Relaxed structures from a DFT study of the aqueous equilibrium [Co(C4H5O6)(H2O)4]⁺ ⇌ [Co(C4H4O6)(H2O)3] + H2O + H⁺; ligand, in any protonation state: L-tartrate

They can include metastable forms and fragments. Learned potentials proposed many of the starting structures.

A dissolved species (4 C, 1 Co, 13 H and 10 O atoms, charge +1, quartet), relaxed in B3LYP-D4 in a continuum of water:
28
pbc="F F F"
Co 1.391 -0.161 0.031
O -3.212 1.155 1.415
C -2.105 0.435 1.48
O -1.431 0.409 2.494
C -1.777 -0.378 0.222
O -0.548 -1.061 0.331
C -1.777 0.479 -1.062
O -3.101 0.942 -1.264
C -0.802 1.678 -1.045
O 0.4 1.471 -0.69
O -1.264 2.774 -1.409
H -2.596 -1.108 0.109
H -1.468 -0.186 -1.887
O 2.365 -1.93 0.705
O 1.295 0.463 2.04
O 1.514 -0.886 -1.985
O 3.282 0.759 -0.216
H -3.563 1.154 0.486
H -0.595 -1.743 1.02
H -3.003 1.87 -1.566
H 1.832 -2.547 1.233
H 2.798 -2.474 0.027
H 1.842 -0.042 2.662
H 0.366 0.382 2.357
H 0.667 -0.915 -2.458
H 1.906 -1.766 -2.102
H 4.033 0.311 0.206
H 3.554 0.916 -1.134

A dissolved species (4 C, 1 Co, 15 H and 11 O atoms, charge +1, quartet), relaxed in B3LYP-D4 in a continuum of water:
31
pbc="F F F"
Co -0.92 1.436 0.855
O 1.065 -4.276 -0.534
C 0.549 -3.061 -0.474
O -0.216 -2.749 0.423
C 0.978 -2.094 -1.567
O 1.515 -2.849 -2.632
C 2.029 -1.06 -1.062
O 2.426 -0.26 -2.157
C 1.451 -0.219 0.083
O 0.648 0.697 -0.28
O 1.764 -0.503 1.259
H 0.077 -1.54 -1.883
H 2.92 -1.6 -0.713
O -1.809 -0.528 0.879
O -2.635 2.149 1.884
O -1.848 1.949 -1
O -0.086 3.399 0.913
O 0.022 0.893 2.675
H 1.624 -4.351 -1.338
H 2.033 -2.254 -3.201
H 1.716 0.381 -2.336
H -1.214 -1.281 0.654
H -2.559 -0.606 0.268
H -2.767 1.797 2.779
H -2.713 3.113 1.968
H -2.737 2.336 -0.938
H -1.928 1.217 -1.633
H -0.493 4.013 1.546
H -0.088 3.867 0.062
H 0.789 0.353 2.329
H 0.408 1.632 3.17

A dissolved species (4 C, 1 Co, 11 H and 9 O atoms, charge +1, quartet), relaxed in B3LYP-D4 in a continuum of water:
25
pbc="F F F"
Co 0.168 0.998 0.583
O -1.824 1.385 0.138
C -2.389 0.387 -0.43
O -3.455 0.41 -1.057
C -1.61 -0.951 -0.317
O -0.799 -0.937 0.865
C -0.605 -1.064 -1.47
O 0.183 0.116 -1.4
C 0.213 -2.348 -1.312
O 1.488 -2.134 -1.002
O -0.281 -3.445 -1.459
H -2.299 -1.805 -0.32
H -1.142 -1.128 -2.429
O -0.008 1.703 2.551
O 0.927 2.845 -0.069
O 2.072 0.172 0.89
H 2.852 0.737 0.771
H 0.713 3.612 0.487
H 0.813 1.782 3.065
H 2.193 -0.592 0.296
H -1.356 -0.992 1.659
H 1.885 2.892 -0.223
H 1.963 -2.985 -0.927
H 0.935 0.104 -2.014
H -0.637 1.236 3.125

A dissolved species (4 C, 1 Co, 13 H and 10 O atoms, charge +1, quartet), relaxed in B3LYP-D4 in a continuum of water:
28
pbc="F F F"
Co -0.891 -0.776 0.807
O 3.181 0.77 -1.599
C 2.478 0.46 -0.524
O 2.837 -0.429 0.228
C 1.231 1.321 -0.289
O 0.48 0.887 0.823
C 0.315 1.389 -1.529
O 1.029 2.068 -2.548
C -0.165 0.017 -2.054
O -0.649 -0.808 -1.218
O -0.062 -0.177 -3.277
H 1.595 2.347 -0.11
H -0.581 1.962 -1.232
O -2.21 -2.434 0.817
O 0.797 -1.961 1.302
O -1.19 -0.564 2.903
O -2.614 0.457 0.472
H -2.593 -2.658 -0.047
H -0.456 -0.173 3.404
H -3.172 0.645 1.244
H 0.809 -2.846 0.906
H 0.815 1.585 -3.375
H 1.607 -1.506 0.978
H -1.841 -3.265 1.16
H -2.423 1.323 0.075
H -1.985 -0.084 3.187
H 0.975 1.021 1.648
H 2.683 1.427 -2.152

A dissolved species with 12 outer waters (4 C, 1 Co, 37 H and 22 O atoms, charge +1, quartet), relaxed in B3LYP-D4 in a continuum of water:
64
pbc="F F F"
Co -0.213 -0.227 -0.24
O -4.128 2.157 1.817
C -3.221 1.198 1.704
O -2.456 0.952 2.619
C -3.234 0.435 0.372
O -2.234 -0.538 0.309
C -3.125 1.395 -0.834
O -4.313 2.167 -0.884
C -1.896 2.321 -0.769
O -0.768 1.792 -0.531
O -2.101 3.539 -0.953
H -4.228 -0.04 0.3
H -3.025 0.766 -1.734
O 0.197 -2.328 0.023
O 0.088 0.069 1.88
O -0.563 -0.583 -2.297
O 1.775 0.132 -0.68
H -4.574 2.307 0.945
H -2.452 -1.334 0.893
H -4.027 3.078 -1.1
H 0.188 -2.56 0.981
H 1.085 -2.61 -0.316
H 0.807 0.722 2.102
H -0.755 0.433 2.229
H -1.404 -1.078 -2.469
H 0.164 -1.136 -2.681
H 2.47 -0.22 -0.076
H 2.125 0.963 -1.088
O -1.981 -3.818 -0.736
H -1.115 -3.377 -0.556
H -1.773 -4.738 -0.957
O 2.025 1.865 2.373
H 2.867 1.47 2.098
H 1.808 2.527 1.669
O -0.483 5.589 -0.048
H -1.088 4.883 -0.38
H -0.924 5.947 0.738
O 1.556 -2.029 -3.247
H 1.326 -2.806 -3.779
H 2.014 -2.387 -2.454
O -2.853 -2.029 -2.633
H -2.618 -2.767 -2.021
H -2.943 -2.439 -3.506
O 1.233 3.443 0.297
H 0.503 2.847 -0.006
H 0.806 4.329 0.309
O -2.709 -2.678 1.71
H -2.581 -3.29 0.952
H -1.869 -2.738 2.216
O 6.041 0.256 0.537
H 6.792 -0.112 1.031
H 5.988 1.18 0.83
O 3.679 -1.053 0.848
H 4.557 -0.598 0.795
H 3.495 -1.179 1.791
O 2.733 2.454 -1.735
H 2.308 2.994 -1.023
H 3.687 2.548 -1.595
O -0.115 -2.502 2.73
H 0.081 -1.537 2.67
H 0.464 -2.869 3.414
O 2.685 -2.948 -0.864
H 3.19 -2.364 -0.249
H 3.03 -3.844 -0.741

A dissolved species with 12 outer waters (4 C, 1 Co, 39 H and 23 O atoms, charge +1, quartet), relaxed in B3LYP-D4 in a continuum of water:
67
pbc="F F F"
Co -0.116 0.86 1.108
O 1.752 -4.659 -1.136
C 1.45 -3.391 -0.944
O 0.528 -3.07 -0.209
C 2.306 -2.386 -1.711
O 3.094 -3.137 -2.605
C 3.165 -1.496 -0.768
O 3.86 -0.51 -1.515
C 2.322 -0.848 0.349
O 1.495 0.052 -0.013
O 2.5 -1.23 1.525
H 1.599 -1.727 -2.247
H 3.929 -2.13 -0.297
O -0.835 -1.115 1.317
O -1.783 1.596 2.278
O -1.075 1.201 -0.697
O 0.616 2.893 1.021
O 1.017 0.497 2.908
H 2.5 -4.698 -1.777
H 3.819 -2.609 -3.024
H 3.219 0.081 -1.973
H -0.385 -1.749 0.727
H -1.813 -1.261 1.198
H -1.677 1.294 3.216
H -1.808 2.579 2.277
H -1.829 1.831 -0.753
H -1.248 0.437 -1.306
H -0.139 3.514 1.151
H 1.028 3.151 0.152
H 1.641 -0.205 2.577
H 1.571 1.286 3.136
O -3.468 -1.533 0.996
H -3.509 -1.903 0.086
H -3.867 -0.636 0.95
O -3.158 2.996 -0.56
H -3.758 2.398 -0.051
H -3.67 3.329 -1.312
O -1.749 -4.705 -0.132
H -1.563 -5.541 -0.586
H -0.883 -4.244 -0.086
O -4.23 1.145 1.131
H -4.968 1.356 1.723
H -3.408 1.287 1.664
O -1.132 0.427 4.623
H -0.979 0.967 5.413
H -0.25 0.335 4.194
O 2.348 2.86 3.143
H 2.053 3.445 3.857
H 1.767 3.073 2.374
O 1.752 3.618 -1.317
H 1.182 4.238 -1.797
H 1.748 2.79 -1.856
O -1.737 4.201 1.445
H -2.323 3.983 0.681
H -1.978 5.09 1.745
O 5.214 -1.725 -3.586
H 4.95 -1.087 -2.888
H 5.059 -1.263 -4.424
O -1.347 -0.903 -2.348
H -1.595 -0.654 -3.25
H -2.007 -1.586 -2.077
O -3.137 -2.78 -1.45
H -3.834 -3.125 -2.027
H -2.681 -3.569 -1.058
O 1.797 1.122 -2.44
H 1.198 0.828 -3.143
H 1.46 0.714 -1.602
